Relaxed surfaces of NaTa14Nb4S4 (P4/mmm)

Miller indices refer to the conventional cell with roughly a = 4.7 Å, c = 18.8 Å. A slab's termination, or an adsorbate's site, needn't be the most stable one. Unless it was free, the lattice is the bulk crystal's, which may come from another functional.

A (001) slab (2 Na, 8 Nb, 8 S and 28 Ta atoms), relaxed in r2SCAN:
46
Lattice="6.6349 0 0 0 6.6349 0 0 0 34.3518" pbc="T T F"
Na 0 0 7.745
S 1.648 1.648 9.544
S 4.987 1.648 9.544
S 1.648 4.987 9.544
S 4.987 4.987 9.544
Nb 3.317 0 10.579
Nb 0 3.317 10.579
Nb 3.317 3.317 10.551
Nb 0 0 10.681
Ta 1.666 1.666 12.277
Ta 4.969 1.666 12.277
Ta 1.666 4.969 12.277
Ta 4.969 4.969 12.277
Ta 0 0 13.887
Ta 3.317 0 13.878
Ta 0 3.317 13.878
Ta 3.317 3.317 13.869
Ta 1.658 1.658 15.547
Ta 4.977 1.658 15.547
Ta 1.658 4.977 15.547
Ta 4.977 4.977 15.547
Ta 0 0 17.173
Ta 3.317 0 17.176
Ta 0 3.317 17.176
Ta 3.317 3.317 17.179
Ta 1.659 1.659 18.805
Ta 4.976 1.659 18.805
Ta 1.659 4.976 18.805
Ta 4.976 4.976 18.805
Ta 0 0 20.483
Ta 3.317 0 20.474
Ta 0 3.317 20.474
Ta 3.317 3.317 20.465
Ta 1.652 1.652 22.075
Ta 4.983 1.652 22.075
Ta 1.652 4.983 22.075
Ta 4.983 4.983 22.075
Nb 3.317 3.317 23.671
Nb 0 0 23.801
Nb 3.317 0 23.773
Nb 0 3.317 23.773
S 1.669 1.669 24.808
S 4.965 1.669 24.808
S 1.669 4.965 24.808
S 4.965 4.965 24.808
Na 3.317 3.317 26.607

A (100) slab (3 Na, 12 Nb, 12 S and 42 Ta atoms), relaxed in r2SCAN with the first 23 atoms held:
69
Lattice="4.6915 0 0 0 19.4518 0 0 0 26.6289" pbc="T T F"
Ta 0 0 12.142
Ta 2.346 1.631 12.142
Ta 0 3.296 12.142
Ta 2.346 4.898 12.142
Nb 0 6.551 12.142
S 2.346 7.627 12.142
Na 0 9.726 12.142
S 2.346 11.825 12.142
Nb 0 12.901 12.142
Ta 2.346 14.554 12.142
Ta 0 16.155 12.142
Ta 2.346 17.821 12.142
Ta 2.346 0 14.487
Ta 0 1.631 14.487
Ta 2.346 3.298 14.487
Ta 0 4.898 14.487
Nb 2.346 6.594 14.487
S 0 7.627 14.487
S 0 11.825 14.487
Nb 2.346 12.857 14.487
Ta 0 14.554 14.487
Ta 2.346 16.154 14.487
Ta 0 17.821 14.487
S 2.346 7.17 7.171
S 2.346 12.282 7.171
Ta 2.346 4.654 7.451
Ta 2.346 14.797 7.451
Ta 0 0 7.559
Ta 2.346 1.563 7.556
Ta 0 3.215 7.56
Nb 0 6.3 7.602
Nb 0 13.151 7.602
Ta 0 16.236 7.56
Ta 2.346 17.888 7.556
Na 0 9.726 7.719
Ta 2.346 0 9.85
Ta 0 1.622 9.837
Ta 2.346 3.241 9.841
Ta 0 4.853 9.809
Nb 2.346 6.586 9.767
S 0 7.628 9.772
S 0 11.823 9.772
Nb 2.346 12.866 9.767
Ta 0 14.599 9.809
Ta 2.346 16.211 9.841
Ta 0 17.83 9.837
Ta 0 0 16.778
Ta 2.346 1.622 16.789
Ta 0 3.239 16.784
Ta 2.346 4.855 16.82
Nb 0 6.567 16.84
Nb 0 12.885 16.84
Ta 2.346 14.597 16.82
Ta 0 16.212 16.784
Ta 2.346 17.83 16.789
S 2.346 7.606 16.876
S 2.346 11.846 16.876
Na 0 9.726 18.278
Nb 2.346 6.305 19.035
Nb 2.346 13.147 19.035
Ta 2.346 0 19.067
Ta 0 1.559 19.07
Ta 2.346 3.206 19.07
Ta 2.346 16.245 19.07
Ta 0 17.892 19.07
Ta 0 4.645 19.171
Ta 0 14.807 19.171
S 0 7.131 19.493
S 0 12.321 19.493

A (001) slab (1 Na, 4 Nb, 4 S and 14 Ta atoms), relaxed in r2SCAN with the first 12 atoms held:
23
Lattice="4.6915 0 0 0 4.6915 0 0 0 32.253" pbc="T T F"
Ta 2.346 0 12.278
Ta 0 2.346 12.278
Ta 0 0 13.88
Ta 2.346 2.346 13.878
Ta 2.346 0 15.545
Ta 0 2.346 15.545
Ta 0 0 17.176
Ta 2.346 2.346 17.176
Ta 2.346 0 18.807
Ta 0 2.346 18.807
Ta 0 0 20.472
Ta 2.346 2.346 20.474
Na 0 0 7.53
S 2.346 0 9.518
S 0 2.346 9.518
Nb 0 0 10.63
Nb 2.346 2.346 10.578
Ta 2.346 0 22.079
Ta 0 2.346 22.079
Nb 0 0 23.786
Nb 2.346 2.346 23.786
S 2.346 0 24.773
S 0 2.346 24.773

A (101) slab (3 Na, 12 Nb, 12 S and 42 Ta atoms), relaxed in r2SCAN with the first 33 atoms held:
69
Lattice="4.6915 0 0 0 20.0095 0 0 0 29.8785" pbc="T T F"
Ta 2.346 19.395 11.901
S 0 9.845 12.011
Ta 0 1.004 12.292
Nb 2.346 10.849 12.253
Ta 2.346 2.561 12.667
Ta 0 12.498 12.651
Ta 2.346 14.054 13.026
Nb 0 4.169 13.055
S 2.346 5.214 13.307
Ta 0 15.674 13.417
Na 0 7.255 13.799
Ta 2.346 17.26 13.799
Ta 0 18.845 14.182
S 2.346 9.295 14.291
Nb 0 10.341 14.543
Ta 2.346 0.456 14.572
Ta 0 2.011 14.947
Ta 2.346 11.948 14.931
Nb 2.346 3.661 15.345
Ta 0 13.505 15.307
S 0 4.664 15.587
Ta 2.346 15.124 15.697
Ta 0 16.71 16.079
Ta 2.346 18.295 16.462
S 0 8.745 16.572
Nb 2.346 9.749 16.814
Ta 0 19.914 16.852
Ta 2.346 1.461 17.228
Ta 0 11.398 17.211
Nb 0 3.069 17.615
Ta 2.346 12.954 17.587
S 2.346 4.114 17.868
Ta 0 14.574 17.977
S 0 11.56 7.284
Nb 2.346 12.205 7.899
Ta 0 13.883 8.153
Ta 2.346 15.239 8.593
Ta 0 16.838 8.983
Ta 2.346 18.359 9.338
S 2.346 10.401 9.698
Ta 0 19.888 9.71
Na 0 8.085 9.781
Nb 0 11.454 9.959
Ta 2.346 1.494 10.091
Ta 0 2.934 10.317
Ta 2.346 13.099 10.389
S 0 5.439 10.647
Ta 0 14.659 10.811
Nb 2.346 4.512 10.871
Ta 2.346 16.236 11.179
Ta 0 17.815 11.569
Na 0 6.272 18.316
Ta 2.346 16.151 18.309
Ta 0 17.718 18.698
Nb 0 9.482 19.009
Ta 2.346 19.299 19.065
S 2.346 8.533 19.204
Ta 0 0.843 19.499
Ta 2.346 11.035 19.57
Ta 0 12.466 19.79
Nb 2.346 2.513 19.914
S 0 3.477 20.152
Ta 2.346 14.077 20.172
Ta 0 15.601 20.543
Ta 2.346 17.116 20.899
Ta 0 18.709 21.292
Ta 2.346 0.055 21.725
Nb 0 1.746 21.989
S 2.346 2.354 22.614

A (101) slab (5 Na, 20 Nb, 20 S and 70 Ta atoms), relaxed in r2SCAN with the first 33 atoms held:
115
Lattice="4.6915 0 0 0 20.0095 0 0 0 39" pbc="T T F"
Ta 2.346 18.295 16.462
S 0 8.745 16.572
Nb 2.346 9.749 16.814
Ta 0 19.914 16.852
Ta 2.346 1.461 17.228
Ta 0 11.398 17.211
Nb 0 3.069 17.615
Ta 2.346 12.954 17.587
S 2.346 4.114 17.868
Ta 0 14.574 17.977
Na 0 6.155 18.36
Ta 2.346 16.16 18.36
Ta 0 17.745 18.742
S 2.346 8.195 18.852
Nb 0 9.241 19.104
Ta 2.346 19.365 19.133
Ta 0 0.911 19.508
Ta 2.346 10.848 19.492
Nb 2.346 2.561 19.906
Ta 0 12.405 19.867
S 0 3.564 20.148
Ta 2.346 14.024 20.258
Ta 0 15.61 20.64
Ta 2.346 17.195 21.023
S 0 7.645 21.132
Nb 2.346 8.649 21.374
Ta 0 18.814 21.413
Ta 2.346 0.361 21.789
Ta 0 10.298 21.772
Ta 2.346 11.854 22.147
Nb 0 1.969 22.176
S 2.346 3.014 22.429
Ta 0 13.474 22.538
S 0 11.567 7.231
Nb 2.346 12.188 7.876
Ta 0 13.862 8.157
Ta 2.346 15.211 8.624
Ta 0 16.8 9.027
Ta 2.346 18.3 9.393
S 2.346 10.351 9.635
Ta 0 19.798 9.74
Na 0 8 9.792
Nb 0 11.406 9.906
Ta 2.346 1.392 10.104
Ta 0 2.824 10.307
Ta 2.346 13.05 10.384
S 0 5.328 10.523
Nb 2.346 4.412 10.813
Ta 0 14.609 10.835
Ta 2.346 16.176 11.231
Ta 0 17.755 11.636
S 0 9.8 11.946
Ta 2.346 19.35 11.988
Nb 2.346 10.776 12.181
Ta 0 0.918 12.335
Ta 0 12.429 12.616
Ta 2.346 2.501 12.659
Nb 0 4.165 12.968
Ta 2.346 13.977 13.051
S 2.346 5.218 13.213
Ta 0 15.6 13.453
Ta 2.346 17.223 13.845
Na 0 7.171 14.078
Ta 0 18.849 14.225
S 2.346 9.279 14.268
Nb 0 10.31 14.502
Ta 2.346 0.468 14.605
Ta 0 2.035 14.931
Ta 2.346 11.903 14.927
Nb 2.346 3.692 15.313
Ta 0 13.458 15.302
S 0 4.661 15.528
Ta 2.346 15.094 15.718
Ta 0 16.695 16.091
Ta 2.346 15.074 22.907
Na 0 5.026 23.015
Ta 0 16.674 23.281
S 2.346 7.088 23.47
Nb 0 8.106 23.686
Ta 2.346 18.31 23.698
Ta 2.346 9.72 24.058
Ta 0 19.867 24.078
Ta 0 11.284 24.388
Nb 2.346 1.503 24.514
S 0 2.48 24.74
Ta 2.346 12.916 24.771
Ta 0 14.543 25.151
Ta 2.346 16.164 25.544
S 0 6.529 25.769
Ta 0 17.789 25.949
Nb 2.346 7.547 26.003
Ta 0 9.254 26.326
Ta 2.346 19.338 26.38
Ta 2.346 10.833 26.651
Nb 0 0.944 26.809
Ta 0 12.411 27.002
S 2.346 1.962 27.074
Ta 2.346 14.003 27.356
Na 0 4.128 27.596
Ta 0 15.571 27.762
Nb 0 7.368 28.168
Ta 2.346 17.141 28.159
S 2.346 6.413 28.414
Ta 0 18.691 28.624
Ta 2.346 8.928 28.677
Ta 0 10.354 28.886
Nb 2.346 0.347 29.088
S 0 1.314 29.342
Ta 2.346 11.954 29.251
Ta 0 13.443 29.6
Ta 2.346 14.94 29.971
Ta 0 16.522 30.378
Ta 2.346 17.866 30.838
Nb 0 19.552 31.135
S 2.346 0.132 31.782

A (111) slab (4 Na, 16 Nb, 16 S and 56 Ta atoms), relaxed in r2SCAN with the first 36 atoms held:
92
Lattice="6.6349 0 0 3.3174 19.7326 0 0 0 28.7366" pbc="T T F"
Na 6.635 8.472 12.002
Ta 1.659 0.214 12.277
Ta 4.976 0.214 12.277
Nb 3.317 11.559 12.529
Nb 6.635 11.601 12.536
Ta 1.659 3.434 12.826
Ta 4.976 3.434 12.826
Ta 3.317 14.809 13.083
Ta 6.635 14.81 13.083
S 1.659 6.124 13.285
S 4.976 6.124 13.285
Ta 3.317 18.059 13.638
Ta 6.635 18.059 13.638
S 4.976 10.262 13.99
S 8.294 10.262 13.99
Ta 3.317 1.576 14.192
Ta 6.635 1.578 14.192
Ta 4.976 12.952 14.449
Ta 8.294 12.952 14.449
Nb 3.317 4.785 14.739
Nb 6.635 4.827 14.746
Ta 4.976 16.173 14.998
Ta 8.294 16.173 14.998
Na 3.317 7.914 15.273
Ta 4.976 19.389 15.547
Ta 8.294 19.389 15.547
Nb 3.317 11.044 15.806
Nb 6.635 11.001 15.799
Ta 1.659 2.876 16.096
Ta 4.976 2.876 16.096
Ta 3.317 14.252 16.354
Ta 6.635 14.251 16.353
S 1.659 5.567 16.555
S 4.976 5.567 16.555
Ta 3.317 17.502 16.908
Ta 6.635 17.502 16.908
S 4.939 12.042 7.403
S 8.331 12.042 7.403
Ta 5.265 14.379 7.942
Ta 8.005 14.379 7.942
Ta 5.018 17.293 8.6
Ta 8.251 17.293 8.6
Ta 1.672 0.677 9.193
Ta 4.963 0.677 9.193
Nb 6.635 12.217 9.23
Nb 3.317 12.25 9.264
Na 3.317 8.661 9.401
Ta 3.317 15.384 9.749
Ta 1.668 3.902 9.822
Ta 4.967 3.902 9.822
S 1.647 6.458 9.825
S 4.988 6.458 9.825
Ta 6.635 15.468 9.954
Ta 3.317 18.603 10.358
Ta 6.635 18.618 10.389
S 4.968 10.862 10.684
S 8.302 10.862 10.684
Ta 6.635 2.092 10.944
Ta 3.317 2.093 10.956
Ta 4.973 13.539 11.152
Ta 8.296 13.539 11.152
Nb 3.317 5.447 11.365
Nb 6.635 5.397 11.352
Ta 4.943 16.735 11.736
Ta 8.327 16.735 11.736
Ta 3.317 0.964 17.392
Ta 6.635 0.969 17.391
S 1.668 9.86 17.482
S 4.967 9.86 17.482
Ta 4.976 12.509 17.696
Ta 8.293 12.509 17.696
Na 6.635 7.615 17.866
Nb 6.635 4.242 18.039
Nb 3.317 4.27 18.038
Ta 4.974 15.6 18.28
Ta 8.296 15.6 18.28
Ta 4.975 18.808 18.815
Ta 8.295 18.808 18.815
Nb 3.317 11.013 19.125
Nb 6.635 11.033 19.139
Ta 1.66 2.176 19.263
Ta 4.975 2.176 19.263
Ta 3.317 13.708 19.594
Ta 6.635 13.706 19.589
S 1.653 4.731 19.969
S 4.982 4.731 19.969
Ta 3.317 16.966 19.964
Ta 6.635 16.965 19.962
Ta 3.317 0.407 20.667
Ta 6.635 0.401 20.671
Nb 3.317 3.11 21.102
Nb 6.635 3.1 21.103

A (102) slab (3 Na, 12 Nb, 12 S and 42 Ta atoms), relaxed in r2SCAN with the first 44 atoms held:
69
Lattice="4.6915 0 0 0 21.5966 0 0 0 32.0915" pbc="T T F"
Nb 2.346 8.523 12.124
Ta 2.346 14.012 12.168
Ta 2.346 19.471 12.197
Na 0 4.683 12.877
Ta 0 10.051 12.861
Ta 0 15.482 12.877
Ta 0 20.912 12.892
Nb 2.346 0.844 13.629
Ta 2.346 11.492 13.557
Ta 2.346 16.951 13.585
S 2.346 6.574 13.788
S 0 1.774 14.077
Nb 0 7.543 14.256
Ta 0 12.993 14.281
Ta 0 18.451 14.309
Ta 2.346 9.032 14.974
Ta 2.346 14.462 14.989
Ta 2.346 19.893 15.005
Ta 0 10.474 15.67
Ta 0 15.932 15.698
Nb 0 21.382 15.723
S 0 5.554 15.901
S 2.346 0.755 16.19
Nb 2.346 6.485 16.35
Ta 2.346 11.974 16.393
Ta 2.346 17.433 16.422
Na 0 2.645 17.102
Ta 0 8.012 17.087
Ta 0 13.443 17.102
Ta 0 18.874 17.117
Ta 2.346 9.454 17.782
Ta 2.346 14.912 17.811
Nb 2.346 20.402 17.854
S 2.346 4.535 18.014
S 0 21.332 18.303
Nb 0 5.504 18.481
Ta 0 10.955 18.506
Ta 0 16.412 18.534
Ta 2.346 6.993 19.2
Ta 2.346 12.424 19.215
Ta 2.346 17.855 19.23
Ta 0 8.436 19.896
Ta 0 13.893 19.924
Nb 0 19.344 19.948
S 0 10.252 7.448
Nb 2.346 10.794 8.162
Ta 0 12.381 8.74
Na 0 6.827 8.859
Ta 2.346 13.617 9.444
S 2.346 8.628 9.52
Nb 0 9.64 10.046
Ta 0 15.088 10.157
Ta 2.346 11.141 10.777
Ta 2.346 16.522 10.862
Ta 0 12.565 11.508
S 0 7.599 11.645
Ta 0 17.957 11.556
S 2.346 20.231 20.408
Ta 2.346 9.946 20.537
Ta 2.346 15.34 20.581
Ta 0 11.391 21.227
Ta 0 16.761 21.334
Ta 2.346 12.819 21.927
Nb 2.346 18.304 22.083
S 0 19.167 22.526
Ta 0 14.293 22.648
Ta 2.346 15.542 23.347
Nb 0 17.14 23.97
S 2.346 17.575 24.732
